Relaxed structures from a DFT study of randomly placed N atoms on C sites in TiC (Fm-3m); 12.0 per 100 lattice sites, or 24% of the C sites

They can include metastable forms, forms that only their symmetry keeps from distorting, and reference structures, such as a clean host or a free molecule. Many lattices were held, and may come from another functional. Learned potentials proposed many of the starting structures, and made any amorphous part.

A periodic cell (79 C, 25 N and 104 Ti atoms), relaxed in PBEsol with the lattice free:
208
Lattice="6.414 -8.5539 6.4096 -10.6862 -6.4109 0.0024 4.2818 -6.4191 -10.6932" pbc="T T T"
Ti -6.401 -12.826 -10.69
C -4.255 -14.956 -8.555
Ti -4.268 -12.83 -8.551
N -2.123 -12.836 -8.555
C -4.271 -10.696 -8.555
Ti -2.133 -10.688 -8.552
N 0.002 -10.712 -8.564
Ti 2.143 -10.684 -8.555
Ti 0.002 -8.551 -8.554
Ti 4.285 -8.554 -8.56
C 2.134 -8.545 -8.557
Ti 2.144 -6.418 -8.557
C 4.284 -6.406 -8.556
Ti 0.024 -12.83 -8.537
C -2.131 -8.564 -8.549
Ti -2.131 -17.103 -6.423
C 0.004 -17.091 -6.408
Ti -4.267 -14.971 -6.418
N -2.122 -14.962 -6.408
Ti 0.019 -14.973 -6.419
C 2.127 -14.97 -6.417
C -4.264 -12.832 -6.421
Ti -2.132 -12.829 -6.416
C -0.002 -12.838 -6.424
Ti 2.151 -12.829 -6.415
C 4.28 -12.831 -6.418
Ti 6.418 -12.832 -6.42
C -6.418 -10.684 -6.411
Ti -4.27 -10.688 -6.414
C -2.13 -10.7 -6.417
Ti 0.007 -10.683 -6.422
C 2.14 -10.684 -6.416
Ti 4.282 -10.694 -6.42
C 6.425 -10.689 -6.409
C -4.277 -8.553 -6.412
Ti -2.139 -8.553 -6.413
C 0.004 -8.556 -6.41
Ti 2.15 -8.553 -6.416
C 4.283 -8.547 -6.405
Ti 0.002 -6.424 -6.419
C 2.147 -6.405 -6.421
Ti 4.28 -6.419 -6.412
Ti 2.145 -4.28 -6.423
Ti 2.146 -19.25 -4.283
C 0.005 -19.243 -4.272
C -2.129 -17.101 -4.257
Ti 0.016 -17.104 -4.285
C 2.142 -17.113 -4.273
Ti 4.285 -17.104 -4.279
N 6.427 -17.122 -4.287
C -4.262 -14.967 -4.272
Ti -2.143 -14.963 -4.28
N -0.006 -14.965 -4.282
Ti 2.145 -14.97 -4.281
C 4.283 -14.976 -4.276
Ti 6.415 -14.973 -4.278
N 8.564 -14.971 -4.274
Ti -4.279 -12.828 -4.277
C -2.13 -12.837 -4.282
Ti 0.007 -12.831 -4.278
C 2.132 -12.826 -4.274
Ti 4.279 -12.835 -4.279
C 6.426 -12.838 -4.271
Ti 8.555 -12.84 -4.287
Ti -6.407 -10.688 -4.276
C -4.275 -10.691 -4.273
Ti -2.134 -10.683 -4.277
C 0.006 -10.69 -4.277
Ti 2.145 -10.686 -4.28
C 4.283 -10.683 -4.261
Ti 6.411 -10.7 -4.278
C -6.415 -8.562 -4.284
Ti -4.271 -8.553 -4.272
Ti 0.006 -8.557 -4.292
Ti 4.281 -8.558 -4.281
N -2.118 -8.545 -4.273
N 2.13 -8.546 -4.274
C -4.262 -6.407 -4.266
Ti -2.135 -6.424 -4.277
C 0.005 -6.412 -4.275
Ti 2.148 -6.424 -4.281
N 4.275 -6.416 -4.276
Ti 0.009 -4.286 -4.285
C 2.13 -4.28 -4.286
Ti -2.127 -17.108 -2.172
N -2.123 -14.991 -2.158
C -8.552 -8.559 -2.151
N 0.002 -8.555 -2.153
C 2.141 -6.419 -2.153
N 0.004 -4.283 -2.155
Ti 0.013 -19.245 -2.144
N -0.023 -17.091 -2.141
Ti 2.139 -17.108 -2.142
Ti -4.278 -14.963 -2.138
Ti 0.025 -14.962 -2.127
C 2.122 -14.97 -2.144
Ti 4.278 -14.975 -2.143
C 6.428 -14.969 -2.149
C -4.267 -12.84 -2.143
Ti -2.132 -12.828 -2.141
N -0.001 -12.847 -2.148
Ti 2.143 -12.831 -2.145
C 4.286 -12.823 -2.128
Ti 6.412 -12.841 -2.146
N 8.556 -12.805 -2.143
N -6.419 -10.698 -2.146
Ti -4.279 -10.694 -2.137
C -2.128 -10.699 -2.148
Ti 0.004 -10.687 -2.148
C 2.149 -10.688 -2.134
Ti 4.279 -10.697 -2.147
N 6.442 -10.694 -2.12
Ti -6.409 -8.56 -2.141
C -4.264 -8.552 -2.131
Ti -2.137 -8.561 -2.138
Ti 2.147 -8.556 -2.14
C 4.283 -8.558 -2.144
C -6.409 -6.424 -2.121
Ti -4.273 -6.42 -2.138
C -2.132 -6.414 -2.145
Ti 0.001 -6.425 -2.142
Ti 4.28 -6.414 -2.135
Ti -2.132 -4.276 -2.139
Ti 2.139 -4.281 -2.141
Ti 0.007 -2.136 -2.139
N -2.15 -17.108 -0.024
Ti 0.003 -17.105 0.001
C -4.265 -14.988 -0.007
Ti -2.133 -14.966 -0.003
C -0.002 -14.974 -0.023
Ti 2.147 -14.972 0.003
C 4.281 -14.961 0.004
Ti -4.272 -12.823 0.004
C -2.128 -12.843 -0.015
Ti 0.005 -12.828 -0.006
C 2.151 -12.821 0.003
Ti 4.278 -12.833 -0.004
C 6.42 -12.818 0.004
Ti -6.411 -10.696 -0.001
C -4.277 -10.679 -0.003
Ti -2.131 -10.694 -0.003
C 0.018 -10.694 -0.012
Ti 2.144 -10.691 -0.003
N 4.302 -10.699 0.009
Ti 6.42 -10.692 -0.004
Ti -4.274 -8.558 0.003
Ti 0.004 -8.554 -0.006
C 2.141 -8.565 -0.012
Ti 4.278 -8.556 0.005
Ti -8.552 -8.548 -0.003
C -6.407 -8.543 0.008
C -2.141 -8.548 -0.01
N -8.541 -6.411 0.007
Ti -6.411 -6.416 -0.008
N -4.29 -6.401 0.016
Ti -2.143 -6.416 0.001
C -0.008 -6.412 -0.016
Ti 2.138 -6.414 0.001
C 4.279 -6.42 -0.013
C -6.401 -4.285 0.011
Ti -4.275 -4.274 0
C -2.146 -4.266 -0.012
Ti 0.002 -4.278 -0.004
C 2.134 -4.272 -0.019
Ti -2.134 -2.132 0.006
C -0.006 -2.133 -0.012
Ti -2.127 -17.105 2.14
Ti -4.267 -14.96 2.14
C -2.135 -14.98 2.128
Ti 0.006 -14.972 2.137
C -4.271 -12.829 2.137
Ti -2.131 -12.828 2.135
C 0.019 -12.829 2.126
Ti 2.14 -12.833 2.135
N 4.292 -12.822 2.135
C -6.408 -10.671 2.134
Ti -4.27 -10.689 2.137
C -2.131 -10.687 2.135
Ti 0.01 -10.693 2.134
N 2.17 -10.7 2.14
N 6.402 -10.708 2.116
Ti -6.423 -8.561 2.134
Ti -2.133 -8.556 2.134
C -0.001 -8.558 2.124
Ti 2.135 -8.551 2.134
C 4.282 -8.576 2.136
N -4.283 -8.525 2.15
C -2.161 -6.412 2.133
Ti 0.001 -6.412 2.136
C 2.14 -6.422 2.135
Ti 4.276 -6.412 2.139
C -0.007 -4.273 2.126
Ti 2.131 -4.281 2.137
Ti 4.278 -10.672 2.153
C -4.268 -14.976 4.282
Ti -2.13 -14.964 4.272
Ti -4.271 -12.828 4.271
C -2.133 -12.836 4.277
Ti 0.005 -12.832 4.267
C 2.156 -12.829 4.282
Ti -2.13 -10.692 4.272
C 0.016 -10.693 4.274
Ti 2.136 -10.687 4.277
C 4.282 -10.696 4.26
Ti 0.001 -8.552 4.273
C 2.145 -8.564 4.281
Ti 4.276 -8.543 4.283
C 4.277 -6.412 4.285

A periodic cell (79 C, 25 N and 104 Ti atoms), relaxed in PBEsol with the lattice free:
208
Lattice="-10.6882 0.0006 -6.4064 -4.2806 8.5527 8.55 4.2801 8.5529 -8.5504" pbc="T T T"
Ti -4.293 8.54 -12.82
C -6.4 8.552 -12.821
Ti -8.543 6.418 -10.677
C -6.405 6.414 -10.684
Ti -4.277 6.414 -10.681
Ti -2.125 8.546 -10.682
Ti -6.412 8.553 -10.677
N -4.262 8.565 -10.703
C -0.014 8.555 -10.682
Ti -8.54 10.695 -10.679
C -6.397 10.703 -10.688
Ti -4.283 10.694 -10.677
C -6.413 8.549 -8.551
Ti -4.281 8.552 -8.556
C -8.559 10.693 -8.553
C -4.258 10.694 -8.561
C -6.407 12.838 -8.559
Ti -8.545 4.274 -8.545
N -6.406 4.268 -8.546
C -8.558 6.415 -8.542
Ti -6.411 6.411 -8.544
C -4.271 6.41 -8.55
Ti -2.131 6.417 -8.54
Ti -8.545 8.555 -8.539
C -2.135 8.563 -8.54
Ti 0.011 8.554 -8.539
C 2.144 8.553 -8.54
Ti -6.412 10.693 -8.541
Ti -2.135 10.686 -8.544
Ti -8.544 12.831 -8.547
C -10.681 2.131 -6.4
Ti -8.555 2.141 -6.41
C -6.413 2.132 -6.399
C -8.545 4.263 -6.403
Ti -6.41 4.278 -6.413
C -4.266 4.278 -6.419
Ti -2.135 4.277 -6.41
Ti -8.545 6.412 -6.41
C -6.402 6.408 -6.401
Ti -4.277 6.413 -6.41
N -2.124 6.439 -6.395
Ti 0.018 6.418 -6.414
C 2.129 6.417 -6.416
Ti -10.683 8.555 -6.41
C -8.557 8.552 -6.403
Ti -6.413 8.552 -6.41
C -4.249 8.554 -6.415
Ti -2.155 8.552 -6.427
N -0.014 8.557 -6.396
Ti 2.145 8.555 -6.41
Ti -8.546 10.691 -6.406
C -6.399 10.692 -6.409
Ti -4.276 10.694 -6.413
N -2.123 10.681 -6.413
Ti 0.021 10.693 -6.414
C 2.132 10.705 -6.41
Ti -10.686 12.83 -6.407
C -8.552 12.843 -6.414
Ti -6.41 12.83 -6.409
C -4.254 12.832 -6.414
Ti -2.144 12.838 -6.405
N -10.684 14.97 -6.409
Ti -8.551 14.962 -6.41
C -6.414 14.978 -6.41
Ti -10.685 2.139 -4.271
N -8.539 2.122 -4.263
Ti -6.407 2.138 -4.274
C -4.293 2.13 -4.274
C -10.698 4.285 -4.264
Ti -8.551 4.268 -4.275
C -6.417 4.263 -4.259
Ti -4.274 4.277 -4.269
C -2.136 4.297 -4.276
Ti 0.003 4.277 -4.277
Ti -10.68 6.41 -4.276
C -8.562 6.409 -4.256
Ti -6.414 6.414 -4.271
C -4.267 6.416 -4.265
Ti -2.137 6.414 -4.273
C -0.009 6.429 -4.277
N -10.694 8.54 -4.267
C -6.416 8.544 -4.262
Ti -8.544 8.551 -4.271
Ti -4.272 8.555 -4.278
N -2.126 8.559 -4.275
Ti 0.011 8.554 -4.268
C 2.131 8.564 -4.276
Ti -10.689 10.685 -4.273
C -8.556 10.682 -4.262
Ti -6.411 10.693 -4.275
C -4.258 10.695 -4.273
Ti -2.138 10.692 -4.28
C -0.004 10.691 -4.281
C -10.695 12.824 -4.27
Ti -8.554 12.827 -4.275
C -6.408 12.842 -4.272
Ti -4.276 12.833 -4.271
C -2.128 12.818 -4.287
Ti 0.005 12.832 -4.275
Ti -10.694 14.96 -4.274
C -8.548 14.984 -4.274
Ti -6.413 14.967 -4.27
N -4.281 14.976 -4.272
N -2.136 10.664 -2.156
N -6.425 2.146 -2.128
Ti -4.274 2.139 -2.138
Ti -0.004 2.142 -2.138
C -2.15 2.153 -2.134
Ti -10.695 4.277 -2.13
C -8.548 4.276 -2.135
Ti -6.415 4.27 -2.146
C -4.289 4.283 -2.124
Ti -2.134 4.281 -2.135
C -0.001 4.293 -2.141
N -10.684 6.419 -2.142
Ti -8.548 6.406 -2.134
N -6.42 6.399 -2.127
Ti -4.285 6.412 -2.137
N -2.144 6.438 -2.14
Ti 0.003 6.413 -2.132
C -12.816 8.538 -2.13
N -8.561 8.541 -2.131
C -4.267 8.547 -2.135
Ti -10.699 8.559 -2.129
Ti -6.416 8.555 -2.138
Ti -2.16 8.555 -2.122
N -0.018 8.552 -2.145
C -10.683 10.675 -2.128
Ti -8.549 10.694 -2.137
C -6.414 10.678 -2.131
Ti -4.276 10.694 -2.137
Ti 0.006 10.693 -2.133
Ti -10.691 12.828 -2.129
C -8.554 12.826 -2.127
Ti -6.415 12.832 -2.138
C -4.272 12.83 -2.134
Ti -2.138 12.825 -2.138
C 0 12.819 -2.148
C -6.412 14.985 -2.132
Ti -4.273 14.967 -2.142
C -2.14 14.958 -2.138
Ti -0.003 14.966 -2.13
Ti -0.005 0.001 -0.004
C -4.289 2.139 0.012
Ti -2.136 2.139 -0.005
Ti -8.546 4.278 0.006
N -6.408 4.268 0.006
Ti -4.281 4.278 0.002
C -2.149 4.287 0.01
Ti 0.001 4.275 -0.008
C -12.828 6.418 -0.001
Ti -10.69 6.415 0
C -8.549 6.42 -0.008
Ti -6.417 6.414 0.005
C -4.279 6.407 0.005
Ti -2.136 6.414 0.001
C -0.01 6.421 0.006
C -6.426 8.542 -0.007
C -2.136 8.545 -0.013
Ti -12.838 8.556 0.015
C -10.688 8.558 0.002
Ti -8.55 8.551 0.001
Ti -4.283 8.554 0.008
C -12.819 10.69 0.02
Ti -10.692 10.691 0.005
N -8.56 10.689 0
Ti -6.419 10.692 0.002
C -4.281 10.696 0.001
Ti -2.141 10.693 -0.003
C -0.004 10.685 -0.006
Ti -8.551 12.831 0.003
C -6.419 12.834 0.012
Ti -4.279 12.829 0.006
C -2.138 12.826 -0.003
C -4.275 14.971 0.013
Ti -2.134 14.966 -0.001
N -4.275 4.263 2.141
Ti -2.128 4.27 2.13
C -6.408 6.397 2.134
Ti -4.28 6.417 2.143
N -2.135 6.408 2.135
C -4.267 8.547 2.138
Ti -10.688 8.55 2.144
C -8.565 8.552 2.136
Ti -6.416 8.555 2.145
Ti -2.145 8.556 2.144
Ti -8.549 10.691 2.137
C -6.418 10.703 2.135
Ti -4.281 10.694 2.14
C -2.14 10.68 2.129
N -4.282 12.85 2.139
Ti -2.141 12.825 2.139
Ti -8.554 6.417 2.151
N -12.83 8.549 2.165
N -2.139 4.291 4.26
Ti -6.419 6.417 4.278
C -4.27 6.406 4.273
Ti -2.15 6.422 4.276
C -6.43 8.548 4.276
N -10.706 8.561 4.285
Ti -8.548 8.556 4.279
Ti -4.284 8.556 4.277
Ti -6.418 10.696 4.281
C -4.281 10.696 4.272
Ti -2.146 10.69 4.276
C -2.14 12.827 4.276
Ti -6.42 8.555 6.412
C -4.275 8.55 6.424

A periodic cell (79 C, 25 N and 104 Ti atoms), relaxed in PBEsol with the lattice free:
208
Lattice="-0.0004 -8.5512 8.5504 -4.2781 8.5543 8.5537 -12.8236 -2.1362 -2.1355" pbc="T T T"
Ti -12.822 -2.133 -2.134
C -12.832 -2.129 -0.006
Ti -10.688 -2.139 0.004
C -8.537 -2.134 -0.004
Ti -12.825 -0.003 -0.002
C -6.409 -0.001 0.001
C -12.82 -4.282 2.142
Ti -10.689 -4.277 2.138
C -8.531 -4.286 2.14
Ti -12.822 -2.132 2.143
C -10.677 -2.143 2.138
Ti -8.546 -2.136 2.134
N -6.407 -2.137 2.144
Ti -4.274 -2.135 2.141
C -2.151 -2.136 2.137
Ti 0.001 -2.135 2.136
C -12.833 0.01 2.135
Ti -10.689 0.001 2.144
C -8.532 0.004 2.134
Ti -6.427 0.009 2.129
N -4.291 -0.004 2.131
Ti -2.14 -0.004 2.142
Ti -12.831 2.138 2.145
Ti -4.278 2.13 2.134
C -6.414 2.13 2.15
C -12.822 -6.418 4.284
Ti -10.688 -6.406 4.268
C -8.541 -6.424 4.271
Ti -6.412 -6.41 4.283
Ti -12.819 -4.268 4.275
C -10.675 -4.28 4.279
Ti -8.547 -4.272 4.278
N -6.409 -4.27 4.264
Ti -4.27 -4.273 4.281
C -2.14 -4.285 4.282
C -12.825 -2.136 4.287
Ti -10.689 -2.134 4.275
C -8.531 -2.136 4.278
Ti -6.414 -2.137 4.286
C -4.289 -2.135 4.278
Ti -2.132 -2.14 4.276
Ti -12.822 0.003 4.28
C -10.677 0.006 4.28
Ti -8.551 0.002 4.279
N -6.407 0.003 4.27
Ti -4.272 -0.002 4.275
C -2.154 0.008 4.273
Ti -14.96 2.142 4.283
Ti -10.69 2.144 4.279
C -8.536 2.146 4.285
Ti -6.418 2.137 4.266
C -4.289 2.14 4.281
Ti -2.132 2.141 4.278
C -12.832 2.152 4.279
Ti -12.821 4.282 4.284
Ti -8.546 4.275 4.278
N -6.406 4.268 4.283
Ti -4.277 4.277 4.276
Ti -10.695 -8.551 6.416
N -12.832 -8.541 6.414
C -8.543 -8.548 6.401
Ti -6.42 -8.546 6.414
Ti -12.822 -6.414 6.412
C -10.697 -6.41 6.418
Ti -8.554 -6.408 6.425
C -6.414 -6.417 6.407
Ti -4.275 -6.42 6.414
C -2.14 -6.419 6.417
Ti -0.002 -6.416 6.415
C -12.837 -4.277 6.434
Ti -10.686 -4.271 6.421
C -8.549 -4.277 6.421
Ti -6.412 -4.272 6.412
C -4.276 -4.279 6.418
Ti -2.137 -4.274 6.417
Ti -12.821 -2.133 6.424
C -10.691 -2.139 6.429
Ti -8.55 -2.134 6.418
C -6.407 -2.129 6.408
Ti -4.274 -2.14 6.423
C -2.142 -2.14 6.433
Ti -14.963 0.003 6.414
C -12.838 0.003 6.434
Ti -10.69 0.005 6.415
C -8.541 0.011 6.428
Ti -6.414 0.001 6.42
C -4.287 0.006 6.416
Ti -2.133 0.001 6.411
N -14.971 2.134 6.414
Ti -12.829 2.139 6.415
C -10.684 2.148 6.428
Ti -8.551 2.139 6.415
N -6.413 2.139 6.414
Ti -4.277 2.138 6.417
C -2.155 2.149 6.42
Ti -14.968 4.274 6.416
C -12.824 4.281 6.415
Ti -10.687 4.278 6.42
C -8.545 4.279 6.421
Ti -6.416 4.276 6.417
C -4.28 4.271 6.412
C -10.685 -8.537 8.545
Ti -8.558 -8.547 8.55
C -2.15 -8.543 8.542
N -8.558 -6.403 8.55
Ti -6.418 -6.407 8.549
Ti -2.142 -6.417 8.547
N -14.952 -4.279 8.55
Ti -4.281 -4.276 8.549
Ti -2.132 -2.13 8.541
Ti -12.828 0.005 8.549
Ti -10.685 2.139 8.55
N -4.288 2.133 8.548
C -6.416 4.263 8.544
C -4.277 6.41 8.55
Ti -4.277 -8.549 8.551
C -12.832 -6.398 8.55
Ti -10.684 -6.411 8.554
C -4.276 -6.413 8.551
Ti -12.828 -4.28 8.554
N -10.698 -4.27 8.556
Ti -8.549 -4.268 8.555
C -6.411 -4.273 8.554
N -2.142 -4.27 8.568
Ti -14.97 -2.136 8.555
N -12.825 -2.142 8.573
Ti -10.683 -2.134 8.553
C -8.551 -2.131 8.56
Ti -6.413 -2.143 8.552
N -4.265 -2.134 8.558
C -14.958 -0.004 8.556
C -10.686 0.004 8.573
Ti -8.549 -0.001 8.551
C -6.413 0.009 8.553
Ti -4.276 -0.001 8.55
C -2.148 -0.003 8.563
Ti -14.963 2.144 8.553
C -12.82 2.131 8.56
N -8.54 2.138 8.557
Ti -6.416 2.144 8.566
C -14.954 4.269 8.554
Ti -12.825 4.28 8.551
N -10.68 4.279 8.571
Ti -8.548 4.28 8.555
Ti -4.278 4.282 8.555
Ti -10.692 6.417 8.552
C -8.561 6.416 8.556
Ti -6.412 6.42 8.558
C -10.692 -6.402 10.685
Ti -8.558 -6.407 10.683
C -2.146 -6.398 10.686
Ti -14.967 -4.271 10.697
C -12.832 -4.259 10.68
Ti -10.684 -4.274 10.692
C -8.548 -4.266 10.688
Ti -6.418 -4.274 10.689
C -4.269 -4.274 10.691
Ti -2.141 -4.284 10.688
C -14.961 -2.136 10.686
Ti -12.828 -2.142 10.69
C -10.697 -2.123 10.692
Ti -8.544 -2.128 10.69
C -6.407 -2.133 10.695
Ti -4.278 -2.14 10.689
Ti -14.966 0 10.692
N -12.813 -0.002 10.699
Ti -10.689 0.002 10.685
N -8.564 0.008 10.707
Ti -6.414 -0.002 10.686
C -4.278 -0.004 10.687
Ti -17.1 2.14 10.693
N -14.955 2.133 10.684
Ti -12.828 2.142 10.693
C -10.69 2.145 10.69
Ti -8.549 2.14 10.695
C -6.419 2.131 10.679
Ti -4.279 2.14 10.688
Ti -10.686 4.275 10.692
C -8.565 4.275 10.69
Ti -6.412 4.282 10.698
C -4.27 4.268 10.686
C -14.959 -4.274 12.819
C -10.683 -4.258 12.83
N -2.152 -4.269 12.819
Ti -14.962 -2.135 12.831
N -12.818 -2.12 12.814
Ti -10.69 -2.134 12.833
C -8.554 -2.12 12.828
Ti -6.416 -2.137 12.829
C -4.277 -2.14 12.817
C -14.949 0.004 12.823
Ti -12.836 0.012 12.838
N -10.679 0.009 12.823
Ti -8.547 0.005 12.831
N -6.437 -0.006 12.829
Ti -4.287 0.003 12.828
C -8.559 2.126 12.822
Ti -6.409 2.138 12.828
C -4.272 2.136 12.825
C -14.966 -2.134 14.959
Ti -12.83 -2.134 14.962
C -10.688 -2.129 14.968
Ti -8.549 -2.125 14.968
C -6.42 -2.139 14.956
Ti -4.279 -2.133 14.966
N -8.557 0.002 14.951
Ti -6.41 0.001 14.966
C -4.284 0.006 14.963
